Relaxed point defects in Hf5N2 (C2/c)

Each is one defect in a periodic cell, named by the atoms that it adds and removes. Nearby atoms may have rearranged, and its site needn't be the most stable one. Unless it was free, the lattice is the bulk crystal's, which may come from another functional.

Lu in place of one Hf atom (Hf59LuN24), relaxed in r2SCAN:
84
Lattice="3.0547 0 -11.8016 8.6277 -8.2537 -5.8961 -8.6277 -8.2537 5.8961" pbc="T T T"
Hf 6.482 -10.591 -13.928
Hf 6.485 -5.089 -13.924
N 8.469 -9.62 -13.581
N 5.502 -12.365 -12.968
N 5.499 -6.862 -12.967
Hf 7.492 -7.84 -12.622
Hf 4.578 -14.161 -12.017
Hf 4.566 -8.659 -12.018
Hf 4.567 -3.155 -12.011
Hf 5.725 -11.407 -10.977
Hf 5.721 -5.914 -10.975
N 7.713 -6.885 -10.629
Lu 2.675 -16.063 -10.325
Hf 2.676 -10.517 -10.326
Hf 2.676 -5.017 -10.325
N 4.736 -9.636 -10.018
N 4.739 -4.141 -10.018
Hf 6.728 -8.661 -9.673
Hf 3.824 -13.336 -9.071
Hf 3.801 -7.843 -9.072
Hf 3.809 -2.361 -9.049
Hf 0.773 -14.161 -8.633
Hf 0.786 -8.659 -8.633
Hf 0.784 -3.155 -8.639
Hf 4.958 -10.59 -8.028
Hf -2.14 -7.84 -8.029
Hf 4.958 -5.087 -8.025
N -0.151 -12.365 -7.683
N 6.953 -9.61 -7.675
N -0.148 -6.862 -7.684
Hf 1.915 -11.495 -7.377
Hf 1.912 -5.985 -7.376
Hf 1.892 -0.498 -7.333
N 3.974 -12.374 -7.071
N -3.117 -9.62 -7.07
N 3.965 -6.864 -7.066
Hf -1.13 -10.591 -6.723
Hf 5.946 -7.84 -6.726
Hf -1.134 -5.089 -6.727
Hf 3.036 -14.173 -6.125
Hf 3.03 -8.667 -6.123
Hf 3.041 -3.159 -6.114
Hf 0.021 -13.345 -5.682
Hf 0.024 -7.839 -5.684
Hf 0.02 -2.34 -5.68
Hf 4.193 -11.416 -5.079
Hf -2.891 -8.663 -5.079
Hf 4.171 -5.907 -5.077
N -0.909 -9.637 -4.729
N 6.141 -6.872 -4.731
N -0.91 -4.131 -4.738
Hf 1.148 -16.018 -4.425
Hf 1.148 -10.516 -4.425
Hf 1.149 -5.006 -4.424
N 3.206 -9.637 -4.12
N -3.844 -6.871 -4.119
N 3.207 -4.132 -4.111
Hf -1.896 -11.416 -3.77
Hf 5.188 -8.663 -3.77
Hf -1.874 -5.908 -3.772
Hf 2.276 -13.345 -3.167
Hf 2.273 -7.84 -3.165
Hf 2.276 -2.34 -3.168
Hf -0.739 -14.173 -2.724
Hf -0.733 -8.667 -2.726
Hf -0.744 -3.159 -2.735
Hf -3.649 -7.84 -2.123
N -1.677 -12.374 -1.778
N -1.668 -6.865 -1.783
Hf 0.382 -11.495 -1.472
Hf 0.385 -5.985 -1.472
Hf 0.405 -0.497 -1.516
N -4.656 -9.61 -1.174
Hf -2.662 -10.59 -0.821
Hf -2.661 -5.086 -0.824
Hf -1.527 -13.336 0.222
Hf -1.504 -7.842 0.223
Hf -1.512 -2.361 0.2
Hf -4.431 -8.661 0.824
N -2.439 -9.636 1.169
N -2.442 -4.141 1.169
N -5.416 -6.885 1.78
Hf -3.428 -11.407 2.128
Hf -3.424 -5.914 2.126
